Relaxed structures from a DFT study of an adlayer of atomic F on Al-terminated γ-TiAl(110)

They can include metastable forms and reference structures, such as a clean host or a free molecule. Learned potentials proposed many of the starting structures, and made any amorphous part.

A slab (Al48F12Ti36), relaxed in rev-vdW-DF2 with the first 48 atoms held:
96
Lattice="12.1905 0 0 -4.0635 11.2331 0 0 0 25" pbc="T T F"
Al 0 1.404 6
Al 4.064 1.404 6
Al 8.127 1.404 6
Al 0 4.212 6
Al 4.064 4.212 6
Al 8.127 4.212 6
Al 0 7.021 6
Al 4.064 7.021 6
Al 8.127 7.021 6
Al 0 9.829 6
Al 4.064 9.829 6
Al 8.127 9.829 6
Ti 2.032 0 7.404
Ti 6.095 0 7.404
Ti 10.159 0 7.404
Ti 2.032 2.808 7.404
Ti 6.095 2.808 7.404
Ti 10.159 2.808 7.404
Ti -2.032 5.617 7.404
Ti 2.032 5.617 7.404
Ti 6.095 5.617 7.404
Ti -2.032 8.425 7.404
Ti 2.032 8.425 7.404
Ti 6.095 8.425 7.404
Al 0 1.404 8.808
Al 4.064 1.404 8.808
Al 8.127 1.404 8.808
Al 0 4.212 8.808
Al 4.064 4.212 8.808
Al 8.127 4.212 8.808
Al 0 7.021 8.808
Al 4.064 7.021 8.808
Al 8.127 7.021 8.808
Al 0 9.829 8.808
Al 4.064 9.829 8.808
Al 8.127 9.829 8.808
Ti 2.032 0 10.212
Ti 6.095 0 10.212
Ti 10.159 0 10.212
Ti 2.032 2.808 10.212
Ti 6.095 2.808 10.212
Ti 10.159 2.808 10.212
Ti -2.032 5.617 10.212
Ti 2.032 5.617 10.212
Ti 6.095 5.617 10.212
Ti -2.032 8.425 10.212
Ti 2.032 8.425 10.212
Ti 6.095 8.425 10.212
Al 8.155 1.344 11.596
Al -0.023 1.435 11.559
Al 8.159 4.17 11.551
Al -0.016 4.251 11.598
Al 8.141 7.001 11.564
Al 8.095 9.847 11.573
Al 4.061 1.418 11.693
Al 4.068 4.206 11.68
Al 4.08 6.979 11.659
Al -0.01 7.08 11.655
Al 4.096 9.777 11.65
Al -0.003 9.865 11.688
Ti 10.167 2.808 12.838
Ti 6.263 5.478 12.937
Ti 6.185 8.294 12.937
Ti 1.822 0.11 13.038
Ti 1.906 5.63 13.044
Ti 10.139 5.63 12.98
Ti -2.235 8.537 12.989
Ti 6.117 11.232 13.017
Ti 6.306 2.691 13.079
Ti 1.837 2.871 13.102
Ti 2.153 11.174 13.14
Ti 2.02 8.43 13.191
Al 4.057 1.339 14.3
Al 4.125 3.935 14.278
Al -0.343 7.182 14.345
Al -0.244 9.916 14.332
Al 8.175 7.042 14.444
Al 7.988 9.789 14.468
F 6.831 4.091 14.644
Al -0.502 4.331 14.641
F 2.806 6.952 14.626
Al 8.714 1.359 14.659
F 1.265 1.525 14.685
Al 4.647 6.934 14.741
Al 4.714 9.742 14.679
F 2.858 9.771 14.725
F 6.909 1.322 14.767
F 1.309 4.284 14.793
Al 8.639 4.325 14.803
Al 11.664 1.288 14.852
F 4.441 5.276 15.585
F 8.696 2.82 15.887
F -0.568 2.855 15.857
F 8.306 5.76 15.918
F 4.605 8.312 15.977
F 7.886 11.106 15.982

A slab (Al48F12Ti36), relaxed in rev-vdW-DF2 with the first 48 atoms held:
96
Lattice="12.1905 0 0 -4.0635 11.2331 0 0 0 25" pbc="T T F"
Al 0 1.404 6
Al 4.064 1.404 6
Al 8.127 1.404 6
Al 0 4.212 6
Al 4.064 4.212 6
Al 8.127 4.212 6
Al 0 7.021 6
Al 4.064 7.021 6
Al 8.127 7.021 6
Al 0 9.829 6
Al 4.064 9.829 6
Al 8.127 9.829 6
Ti 2.032 0 7.404
Ti 6.095 0 7.404
Ti 10.159 0 7.404
Ti 2.032 2.808 7.404
Ti 6.095 2.808 7.404
Ti 10.159 2.808 7.404
Ti -2.032 5.617 7.404
Ti 2.032 5.617 7.404
Ti 6.095 5.617 7.404
Ti -2.032 8.425 7.404
Ti 2.032 8.425 7.404
Ti 6.095 8.425 7.404
Al 0 1.404 8.808
Al 4.064 1.404 8.808
Al 8.127 1.404 8.808
Al 0 4.212 8.808
Al 4.064 4.212 8.808
Al 8.127 4.212 8.808
Al 0 7.021 8.808
Al 4.064 7.021 8.808
Al 8.127 7.021 8.808
Al 0 9.829 8.808
Al 4.064 9.829 8.808
Al 8.127 9.829 8.808
Ti 2.032 0 10.212
Ti 6.095 0 10.212
Ti 10.159 0 10.212
Ti 2.032 2.808 10.212
Ti 6.095 2.808 10.212
Ti 10.159 2.808 10.212
Ti -2.032 5.617 10.212
Ti 2.032 5.617 10.212
Ti 6.095 5.617 10.212
Ti -2.032 8.425 10.212
Ti 2.032 8.425 10.212
Ti 6.095 8.425 10.212
Al -0.032 1.427 11.559
Al 8.167 1.379 11.629
Al -0.002 4.247 11.575
Al 8.143 4.174 11.56
Al 4.082 6.993 11.621
Al 8.124 7 11.553
Al 8.087 9.849 11.578
Al 4.054 1.405 11.687
Al 4.077 4.186 11.691
Al 0.018 7.088 11.668
Al 4.111 9.815 11.658
Al -0.002 9.874 11.691
Ti 10.188 2.849 12.865
Ti 6.193 5.492 12.93
Ti 10.129 5.672 12.867
Ti 6.15 8.304 12.916
Ti 1.843 2.823 13.021
Ti 1.974 5.636 12.977
Ti -2.231 8.537 13.001
Ti 10.225 0.05 13.093
Ti 1.766 0.099 13.113
Ti 6.227 2.71 13.11
Ti 2.072 8.514 13.158
Ti 2.171 11.21 13.159
Al 4.036 1.358 14.292
Al -0.214 9.938 14.329
Al 3.866 3.998 14.392
Al 8.17 7.053 14.409
Al -0.337 7.239 14.388
Al 7.956 9.751 14.376
Al -0.127 4.452 14.489
F 6.833 4.126 14.596
F 2.758 7.024 14.59
Al 8.732 1.411 14.709
F 1.258 1.519 14.694
Al 4.607 6.97 14.734
F 2.875 9.832 14.742
Al 4.733 9.792 14.71
F 6.92 1.36 14.784
Al 8.68 4.31 14.759
Al 11.672 1.334 15.092
F 4.412 5.359 15.625
F -0.393 3.135 15.706
F 0.002 5.93 15.685
F 8.35 5.778 15.832
F 8.692 2.866 15.921
F 4.599 8.346 15.965
F 11.638 0.642 16.633

A slab (Al48F12Ti36), relaxed in rev-vdW-DF2 with the first 48 atoms held:
96
Lattice="12.1905 0 0 -4.0635 11.2331 0 0 0 25" pbc="T T F"
Al 0 1.404 6
Al 4.064 1.404 6
Al 8.127 1.404 6
Al 0 4.212 6
Al 4.064 4.212 6
Al 8.127 4.212 6
Al 0 7.021 6
Al 4.064 7.021 6
Al 8.127 7.021 6
Al 0 9.829 6
Al 4.064 9.829 6
Al 8.127 9.829 6
Ti 2.032 0 7.404
Ti 6.095 0 7.404
Ti 10.159 0 7.404
Ti 2.032 2.808 7.404
Ti 6.095 2.808 7.404
Ti 10.159 2.808 7.404
Ti -2.032 5.617 7.404
Ti 2.032 5.617 7.404
Ti 6.095 5.617 7.404
Ti -2.032 8.425 7.404
Ti 2.032 8.425 7.404
Ti 6.095 8.425 7.404
Al 0 1.404 8.808
Al 4.064 1.404 8.808
Al 8.127 1.404 8.808
Al 0 4.212 8.808
Al 4.064 4.212 8.808
Al 8.127 4.212 8.808
Al 0 7.021 8.808
Al 4.064 7.021 8.808
Al 8.127 7.021 8.808
Al 0 9.829 8.808
Al 4.064 9.829 8.808
Al 8.127 9.829 8.808
Ti 2.032 0 10.212
Ti 6.095 0 10.212
Ti 10.159 0 10.212
Ti 2.032 2.808 10.212
Ti 6.095 2.808 10.212
Ti 10.159 2.808 10.212
Ti -2.032 5.617 10.212
Ti 2.032 5.617 10.212
Ti 6.095 5.617 10.212
Ti -2.032 8.425 10.212
Ti 2.032 8.425 10.212
Ti 6.095 8.425 10.212
Al -0.035 1.433 11.648
Al 8.162 1.393 11.58
Al -0.022 4.244 11.632
Al 8.129 4.227 11.561
Al 4.067 6.978 11.566
Al 8.11 7.058 11.562
Al 4.093 9.814 11.558
Al 8.097 9.854 11.615
Al 4.061 1.37 11.689
Al 4.051 4.149 11.667
Al -0.018 7.04 11.696
Al 0.001 9.827 11.681
Ti 10.09 2.921 12.942
Ti 6.126 5.571 12.867
Ti 10.052 5.734 12.939
Ti 6.046 8.39 12.871
Ti 6.301 2.707 13.023
Ti 2.111 5.608 12.99
Ti 2.234 8.402 13.015
Ti 2.229 11.16 13.031
Ti 6.085 11.214 13.008
Ti 1.893 0.034 13.147
Ti -2.174 8.519 13.101
Ti 2.005 2.746 13.165
Al 4.28 1.32 14.333
Al 0.009 9.882 14.282
Al 4.404 4.046 14.395
Al 8.08 4.179 14.435
Al 0.2 7.245 14.392
Al 8.277 1.428 14.467
Al 4.213 6.914 14.516
F 1.307 4.23 14.598
F 9.423 7.109 14.598
F 2.736 9.787 14.647
F 1.21 1.416 14.743
Al 11.548 1.456 14.686
Al -0.547 4.258 14.747
Al 7.535 9.837 14.668
Al 7.573 6.948 14.75
F -2.845 9.875 14.774
Al 4.54 9.856 14.824
F -0.353 5.883 15.62
F 4.096 5.41 15.676
F 7.883 5.483 15.838
F 4.417 8.301 15.835
F 8.398 0.076 15.933
F 7.564 8.394 15.914
F -0.511 2.891 15.985

A slab (Al48F12Ti36), relaxed in rev-vdW-DF2 with the first 48 atoms held:
96
Lattice="12.1905 0 0 -4.0635 11.2331 0 0 0 25" pbc="T T F"
Al 0 1.404 6
Al 4.064 1.404 6
Al 8.127 1.404 6
Al 0 4.212 6
Al 4.064 4.212 6
Al 8.127 4.212 6
Al 0 7.021 6
Al 4.064 7.021 6
Al 8.127 7.021 6
Al 0 9.829 6
Al 4.064 9.829 6
Al 8.127 9.829 6
Ti 2.032 0 7.404
Ti 6.095 0 7.404
Ti 10.159 0 7.404
Ti 2.032 2.808 7.404
Ti 6.095 2.808 7.404
Ti 10.159 2.808 7.404
Ti -2.032 5.617 7.404
Ti 2.032 5.617 7.404
Ti 6.095 5.617 7.404
Ti -2.032 8.425 7.404
Ti 2.032 8.425 7.404
Ti 6.095 8.425 7.404
Al 0 1.404 8.808
Al 4.064 1.404 8.808
Al 8.127 1.404 8.808
Al 0 4.212 8.808
Al 4.064 4.212 8.808
Al 8.127 4.212 8.808
Al 0 7.021 8.808
Al 4.064 7.021 8.808
Al 8.127 7.021 8.808
Al 0 9.829 8.808
Al 4.064 9.829 8.808
Al 8.127 9.829 8.808
Ti 2.032 0 10.212
Ti 6.095 0 10.212
Ti 10.159 0 10.212
Ti 2.032 2.808 10.212
Ti 6.095 2.808 10.212
Ti 10.159 2.808 10.212
Ti -2.032 5.617 10.212
Ti 2.032 5.617 10.212
Ti 6.095 5.617 10.212
Ti -2.032 8.425 10.212
Ti 2.032 8.425 10.212
Ti 6.095 8.425 10.212
Al 4.1 9.823 11.544
Al 8.147 1.412 11.592
Al -0.017 4.244 11.641
Al 8.101 4.233 11.591
Al 4.082 6.991 11.558
Al 8.102 7.05 11.569
Al 8.103 9.86 11.614
Al 4.069 1.339 11.655
Al -0.028 1.446 11.657
Al 4.059 4.156 11.667
Al -0.009 7.024 11.701
Al 0.003 9.81 11.678
Ti 6.067 8.42 12.837
Ti 6.052 5.599 12.945
Ti 10.146 0.01 13.015
Ti 6.17 2.71 13.023
Ti 10.072 2.937 12.965
Ti 2.201 5.641 13.038
Ti 10.044 5.724 12.962
Ti 2.232 8.397 13.001
Ti 2.242 11.135 13.01
Ti 1.903 0.02 13.135
Ti 2.1 2.714 13.111
Ti -2.172 8.493 13.102
Al 4.312 1.245 14.307
Al 0.012 9.843 14.278
Al 4.241 6.97 14.422
Al 0.198 7.228 14.379
Al 8.239 1.447 14.46
F 1.408 4.2 14.528
Al 8.031 4.166 14.455
F 9.402 7.098 14.61
F 2.738 9.78 14.627
F 1.25 1.417 14.711
Al 11.583 1.463 14.683
Al 4.664 4.14 14.74
Al -0.468 4.261 14.724
Al 7.54 9.859 14.656
Al 7.555 6.926 14.774
F -2.843 9.869 14.768
Al 4.542 9.912 14.822
F -0.265 5.855 15.628
F 4.473 8.36 15.794
F 8.347 0.126 15.931
F 7.886 5.47 15.866
F 7.535 8.404 15.884
F -0.435 2.896 15.957
F 4.08 4.135 16.324

A slab (Al48F15Ti36), relaxed in rev-vdW-DF2 with the first 48 atoms held:
99
Lattice="12.1905 0 0 -4.0635 11.2331 0 0 0 25" pbc="T T F"
Al 0 1.404 6
Al 4.064 1.404 6
Al 8.127 1.404 6
Al 0 4.212 6
Al 4.064 4.212 6
Al 8.127 4.212 6
Al 0 7.021 6
Al 4.064 7.021 6
Al 8.127 7.021 6
Al 0 9.829 6
Al 4.064 9.829 6
Al 8.127 9.829 6
Ti 2.032 0 7.404
Ti 6.095 0 7.404
Ti 10.159 0 7.404
Ti 2.032 2.808 7.404
Ti 6.095 2.808 7.404
Ti 10.159 2.808 7.404
Ti -2.032 5.617 7.404
Ti 2.032 5.617 7.404
Ti 6.095 5.617 7.404
Ti -2.032 8.425 7.404
Ti 2.032 8.425 7.404
Ti 6.095 8.425 7.404
Al 0 1.404 8.808
Al 4.064 1.404 8.808
Al 8.127 1.404 8.808
Al 0 4.212 8.808
Al 4.064 4.212 8.808
Al 8.127 4.212 8.808
Al 0 7.021 8.808
Al 4.064 7.021 8.808
Al 8.127 7.021 8.808
Al 0 9.829 8.808
Al 4.064 9.829 8.808
Al 8.127 9.829 8.808
Ti 2.032 0 10.212
Ti 6.095 0 10.212
Ti 10.159 0 10.212
Ti 2.032 2.808 10.212
Ti 6.095 2.808 10.212
Ti 10.159 2.808 10.212
Ti -2.032 5.617 10.212
Ti 2.032 5.617 10.212
Ti 6.095 5.617 10.212
Ti -2.032 8.425 10.212
Ti 2.032 8.425 10.212
Ti 6.095 8.425 10.212
Al 8.145 1.382 11.545
Al 8.122 4.228 11.544
Al -0.02 1.454 11.644
Al 4.088 6.998 11.589
Al 8.104 7.064 11.552
Al 4.087 9.793 11.56
Al 8.102 9.886 11.593
Al 4.069 1.364 11.687
Al -0.018 4.239 11.661
Al 4.074 4.172 11.66
Al -0.011 7.018 11.683
Al -0.005 9.812 11.688
Ti 10.101 0.01 12.924
Ti 6.262 2.703 12.934
Ti 10.07 2.892 12.932
Ti 6.15 5.625 12.893
Ti 6.1 8.438 12.921
Ti 2.15 5.626 13.005
Ti 9.98 5.714 12.954
Ti 2.243 11.128 13.028
Ti 1.908 0.058 13.131
Ti 2.216 8.364 13.074
Ti -2.257 8.525 13.074
Ti 2.097 2.804 13.172
Al 4.327 1.313 14.347
Al -0.071 7.298 14.284
Al 0.002 9.887 14.292
Al 4.525 4.044 14.45
Al 8.257 1.423 14.586
Al 8.029 4.17 14.57
F 1.318 4.284 14.603
F 1.183 1.473 14.673
Al -0.541 4.342 14.722
F 2.745 6.924 14.692
F 9.443 7.125 14.662
F 2.761 9.691 14.687
F -2.854 9.916 14.719
Al 11.528 1.495 14.803
Al 4.573 6.872 14.769
Al 7.626 6.984 14.777
Al 4.561 9.835 14.806
Al 7.53 9.858 14.813
F -0.294 5.974 15.612
F 4.384 5.346 15.837
F 8.41 0.038 15.934
F 8.145 2.8 15.862
F 7.855 5.533 15.892
F 4.549 8.324 15.944
F 11.609 0.071 16.003
F -0.511 2.972 15.97
F 7.616 8.412 15.993

A slab (Al48F15Ti36), relaxed in rev-vdW-DF2 with the first 48 atoms held:
99
Lattice="12.1905 0 0 -4.0635 11.2331 0 0 0 25" pbc="T T F"
Al 0 1.404 6
Al 4.064 1.404 6
Al 8.127 1.404 6
Al 0 4.212 6
Al 4.064 4.212 6
Al 8.127 4.212 6
Al 0 7.021 6
Al 4.064 7.021 6
Al 8.127 7.021 6
Al 0 9.829 6
Al 4.064 9.829 6
Al 8.127 9.829 6
Ti 2.032 0 7.404
Ti 6.095 0 7.404
Ti 10.159 0 7.404
Ti 2.032 2.808 7.404
Ti 6.095 2.808 7.404
Ti 10.159 2.808 7.404
Ti -2.032 5.617 7.404
Ti 2.032 5.617 7.404
Ti 6.095 5.617 7.404
Ti -2.032 8.425 7.404
Ti 2.032 8.425 7.404
Ti 6.095 8.425 7.404
Al 0 1.404 8.808
Al 4.064 1.404 8.808
Al 8.127 1.404 8.808
Al 0 4.212 8.808
Al 4.064 4.212 8.808
Al 8.127 4.212 8.808
Al 0 7.021 8.808
Al 4.064 7.021 8.808
Al 8.127 7.021 8.808
Al 0 9.829 8.808
Al 4.064 9.829 8.808
Al 8.127 9.829 8.808
Ti 2.032 0 10.212
Ti 6.095 0 10.212
Ti 10.159 0 10.212
Ti 2.032 2.808 10.212
Ti 6.095 2.808 10.212
Ti 10.159 2.808 10.212
Ti -2.032 5.617 10.212
Ti 2.032 5.617 10.212
Ti 6.095 5.617 10.212
Ti -2.032 8.425 10.212
Ti 2.032 8.425 10.212
Ti 6.095 8.425 10.212
Al -0.021 1.417 11.577
Al 8.147 1.365 11.568
Al -0.031 4.246 11.614
Al 8.161 4.184 11.564
Al 4.086 6.97 11.647
Al 8.13 7.012 11.559
Al 4.084 9.774 11.608
Al 8.094 9.859 11.557
Al 4.066 1.409 11.69
Al 4.065 4.199 11.687
Al -0.013 7.082 11.665
Al -0.003 9.855 11.674
Ti 10.158 2.783 12.9
Ti 6.259 5.502 12.947
Ti 6.152 8.354 12.945
Ti 6.078 11.208 12.909
Ti 1.912 5.605 13.043
Ti 10.106 5.671 13.006
Ti -2.251 8.546 12.993
Ti 1.871 0.081 13.058
Ti 6.306 2.704 13.056
Ti 1.817 2.845 13.121
Ti 2.117 8.39 13.129
Ti 2.225 11.171 13.091
Al 4.08 1.312 14.296
Al 4.117 3.911 14.291
Al -0.338 7.214 14.346
Al -0.015 9.886 14.277
F 6.801 4.079 14.639
Al -0.503 4.308 14.636
F 2.782 6.921 14.621
Al 8.111 7.011 14.595
F -2.772 9.981 14.632
F 6.894 1.327 14.71
F 1.234 1.45 14.714
Al 4.629 6.885 14.737
F 2.84 9.742 14.714
Al 8.695 1.347 14.797
Al 11.62 1.468 14.801
F 1.318 4.303 14.796
Al 8.618 4.272 14.807
Al 4.651 9.726 14.803
Al 7.622 9.761 14.796
F 4.393 5.236 15.61
F 11.668 0.005 15.956
F 8.634 2.808 15.963
F -0.522 2.922 15.962
F 8.289 5.671 15.959
F 4.561 8.252 15.995
F 7.925 8.366 15.951
F 4.601 11.155 16.013

A slab (Al48F15Ti36), relaxed in rev-vdW-DF2 with the first 48 atoms held:
99
Lattice="12.1905 0 0 -4.0635 11.2331 0 0 0 25" pbc="T T F"
Al 0 1.404 6
Al 4.064 1.404 6
Al 8.127 1.404 6
Al 0 4.212 6
Al 4.064 4.212 6
Al 8.127 4.212 6
Al 0 7.021 6
Al 4.064 7.021 6
Al 8.127 7.021 6
Al 0 9.829 6
Al 4.064 9.829 6
Al 8.127 9.829 6
Ti 2.032 0 7.404
Ti 6.095 0 7.404
Ti 10.159 0 7.404
Ti 2.032 2.808 7.404
Ti 6.095 2.808 7.404
Ti 10.159 2.808 7.404
Ti -2.032 5.617 7.404
Ti 2.032 5.617 7.404
Ti 6.095 5.617 7.404
Ti -2.032 8.425 7.404
Ti 2.032 8.425 7.404
Ti 6.095 8.425 7.404
Al 0 1.404 8.808
Al 4.064 1.404 8.808
Al 8.127 1.404 8.808
Al 0 4.212 8.808
Al 4.064 4.212 8.808
Al 8.127 4.212 8.808
Al 0 7.021 8.808
Al 4.064 7.021 8.808
Al 8.127 7.021 8.808
Al 0 9.829 8.808
Al 4.064 9.829 8.808
Al 8.127 9.829 8.808
Ti 2.032 0 10.212
Ti 6.095 0 10.212
Ti 10.159 0 10.212
Ti 2.032 2.808 10.212
Ti 6.095 2.808 10.212
Ti 10.159 2.808 10.212
Ti -2.032 5.617 10.212
Ti 2.032 5.617 10.212
Ti 6.095 5.617 10.212
Ti -2.032 8.425 10.212
Ti 2.032 8.425 10.212
Ti 6.095 8.425 10.212
Al 8.162 1.396 11.543
Al -0.026 1.428 11.619
Al -0.022 4.242 11.623
Al 8.137 4.237 11.565
Al 4.082 6.994 11.57
Al 8.111 7.051 11.578
Al 4.097 9.813 11.55
Al 8.105 9.847 11.607
Al 4.045 1.372 11.691
Al 4.051 4.151 11.693
Al -0.016 7.039 11.697
Al 0.003 9.828 11.688
Ti 10.123 0.005 12.926
Ti 6.263 2.705 12.93
Ti 10.115 2.89 12.943
Ti 6.117 5.595 12.899
Ti 6.07 8.427 12.905
Ti 1.962 2.752 13.027
Ti 2.128 5.649 12.979
Ti 10.057 5.702 12.969
Ti 2.253 8.424 13.024
Ti 2.27 11.166 13.027
Ti 1.873 0.018 13.115
Ti -2.174 8.492 13.094
Al 0.004 9.862 14.291
Al 4.361 1.261 14.359
Al 0.223 7.239 14.394
F 1.435 4.218 14.534
Al 4.226 6.929 14.539
Al 8.276 1.419 14.589
Al 4.675 4.136 14.638
Al 8.066 4.155 14.565
F 9.44 7.104 14.614
F 1.266 1.438 14.662
Al -0.458 4.298 14.718
F 2.723 9.787 14.664
F -2.846 9.865 14.721
Al 11.59 1.469 14.794
Al 7.589 6.964 14.76
Al 4.531 9.804 14.799
Al 7.534 9.855 14.801
F 3.845 2.727 15.517
F -0.221 5.874 15.658
F 4.142 5.457 15.805
F 8.444 0.023 15.922
F 8.182 2.796 15.87
F 7.876 5.523 15.874
F 4.396 8.297 15.876
F 11.653 0.054 16.006
F -0.403 2.936 15.968
F 7.593 8.392 15.962

A slab (Al48F15Ti36), relaxed in rev-vdW-DF2 with the first 48 atoms held:
99
Lattice="12.1905 0 0 -4.0635 11.2331 0 0 0 25" pbc="T T F"
Al 0 1.404 6
Al 4.064 1.404 6
Al 8.127 1.404 6
Al 0 4.212 6
Al 4.064 4.212 6
Al 8.127 4.212 6
Al 0 7.021 6
Al 4.064 7.021 6
Al 8.127 7.021 6
Al 0 9.829 6
Al 4.064 9.829 6
Al 8.127 9.829 6
Ti 2.032 0 7.404
Ti 6.095 0 7.404
Ti 10.159 0 7.404
Ti 2.032 2.808 7.404
Ti 6.095 2.808 7.404
Ti 10.159 2.808 7.404
Ti -2.032 5.617 7.404
Ti 2.032 5.617 7.404
Ti 6.095 5.617 7.404
Ti -2.032 8.425 7.404
Ti 2.032 8.425 7.404
Ti 6.095 8.425 7.404
Al 0 1.404 8.808
Al 4.064 1.404 8.808
Al 8.127 1.404 8.808
Al 0 4.212 8.808
Al 4.064 4.212 8.808
Al 8.127 4.212 8.808
Al 0 7.021 8.808
Al 4.064 7.021 8.808
Al 8.127 7.021 8.808
Al 0 9.829 8.808
Al 4.064 9.829 8.808
Al 8.127 9.829 8.808
Ti 2.032 0 10.212
Ti 6.095 0 10.212
Ti 10.159 0 10.212
Ti 2.032 2.808 10.212
Ti 6.095 2.808 10.212
Ti 10.159 2.808 10.212
Ti -2.032 5.617 10.212
Ti 2.032 5.617 10.212
Ti 6.095 5.617 10.212
Ti -2.032 8.425 10.212
Ti 2.032 8.425 10.212
Ti 6.095 8.425 10.212
Al -0.023 1.403 11.594
Al 8.152 1.394 11.563
Al -0.03 4.231 11.594
Al 8.153 4.198 11.558
Al 4.081 6.958 11.632
Al 8.124 7.035 11.565
Al 4.075 9.786 11.59
Al 8.096 9.858 11.585
Al 4.07 1.413 11.684
Al 4.067 4.191 11.672
Al -0.001 7.072 11.688
Al 0.003 9.855 11.7
Ti 10.109 0.01 12.908
Ti 10.161 2.817 12.924
Ti 6.236 5.524 12.945
Ti 10.091 5.663 12.917
Ti 6.096 8.353 12.93
Ti 6.298 2.746 13.042
Ti 1.935 5.553 12.987
Ti -2.193 8.555 13.014
Ti 1.912 0.066 13.101
Ti 1.817 2.826 13.103
Ti 2.164 8.387 13.088
Ti 2.249 11.206 13.06
Al 4.085 1.331 14.292
Al 4.111 3.925 14.282
Al 0.201 9.869 14.357
Al -0.44 7.209 14.473
F 6.788 4.124 14.638
F 2.641 6.859 14.587
Al 8.111 7.037 14.566
Al 4.303 9.757 14.593
F -2.818 9.982 14.623
F 6.834 1.42 14.684
F 1.215 1.453 14.727
F 1.31 4.274 14.696
Al 4.51 6.936 14.708
Al 8.637 1.335 14.803
Al 11.601 1.487 14.814
Al 8.609 4.264 14.774
Al -0.518 4.365 14.775
Al 7.542 9.795 14.786
F 4.337 5.274 15.58
F -0.275 5.9 15.834
F 8.335 5.694 15.904
F 4.33 8.312 15.909
F 7.863 8.378 15.912
F 4.415 11.123 15.945
F 11.62 0.022 15.963
F 8.602 2.812 15.956
F -0.511 2.945 15.999

A slab (Al48F18Ti36), relaxed in rev-vdW-DF2 with the first 48 atoms held:
102
Lattice="12.1905 0 0 -4.0635 11.2331 0 0 0 25" pbc="T T F"
Al 0 1.404 6
Al 4.064 1.404 6
Al 8.127 1.404 6
Al 0 4.212 6
Al 4.064 4.212 6
Al 8.127 4.212 6
Al 0 7.021 6
Al 4.064 7.021 6
Al 8.127 7.021 6
Al 0 9.829 6
Al 4.064 9.829 6
Al 8.127 9.829 6
Ti 2.032 0 7.404
Ti 6.095 0 7.404
Ti 10.159 0 7.404
Ti 2.032 2.808 7.404
Ti 6.095 2.808 7.404
Ti 10.159 2.808 7.404
Ti -2.032 5.617 7.404
Ti 2.032 5.617 7.404
Ti 6.095 5.617 7.404
Ti -2.032 8.425 7.404
Ti 2.032 8.425 7.404
Ti 6.095 8.425 7.404
Al 0 1.404 8.808
Al 4.064 1.404 8.808
Al 8.127 1.404 8.808
Al 0 4.212 8.808
Al 4.064 4.212 8.808
Al 8.127 4.212 8.808
Al 0 7.021 8.808
Al 4.064 7.021 8.808
Al 8.127 7.021 8.808
Al 0 9.829 8.808
Al 4.064 9.829 8.808
Al 8.127 9.829 8.808
Ti 2.032 0 10.212
Ti 6.095 0 10.212
Ti 10.159 0 10.212
Ti 2.032 2.808 10.212
Ti 6.095 2.808 10.212
Ti 10.159 2.808 10.212
Ti -2.032 5.617 10.212
Ti 2.032 5.617 10.212
Ti 6.095 5.617 10.212
Ti -2.032 8.425 10.212
Ti 2.032 8.425 10.212
Ti 6.095 8.425 10.212
Al 8.156 4.176 11.531
Al -0.031 1.437 11.582
Al 8.159 1.382 11.573
Al -0.036 4.238 11.593
Al 8.111 6.992 11.554
Al 4.095 9.794 11.608
Al 8.096 9.87 11.557
Al 4.071 1.403 11.688
Al 4.072 4.184 11.656
Al 4.108 6.953 11.706
Al -0.008 7.057 11.692
Al -0.009 9.846 11.675
Ti 10.155 0.03 12.948
Ti 10.143 2.859 12.929
Ti 6.272 5.412 12.945
Ti 6.174 8.404 12.927
Ti 1.865 0.049 13.036
Ti 1.933 5.565 12.999
Ti 10.053 5.647 12.975
Ti -2.315 8.493 13.025
Ti 6.327 2.71 13.088
Ti 1.857 2.836 13.081
Ti 2.112 8.412 13.097
Ti 2.218 11.175 13.081
Al 4.083 1.314 14.295
Al 4.128 3.906 14.262
Al -0.026 9.902 14.271
Al -0.356 7.285 14.397
F 1.269 1.431 14.633
F 6.988 4.089 14.635
F 6.357 6.782 14.642
Al 4.36 6.903 14.636
F 6.903 1.317 14.704
F 1.216 4.273 14.659
F 2.544 6.926 14.689
F 2.819 9.75 14.691
F -2.741 10.001 14.666
Al 11.654 1.405 14.807
Al 8.35 7.067 14.821
Al 4.639 9.734 14.77
Al 7.647 9.827 14.784
Al 8.702 1.296 14.861
Al -0.587 4.442 15.109
Al 8.797 4.301 15.188
F 4.341 5.311 15.547
F -0.006 6.121 15.781
F 4.512 8.205 15.911
F 11.724 0.004 16.019
F -0.331 2.783 15.973
F 7.9 8.446 16
F 8.572 2.677 16.066
F 8.14 5.778 16.107
F 4.568 11.089 16.054
F 10.255 4.57 16.346
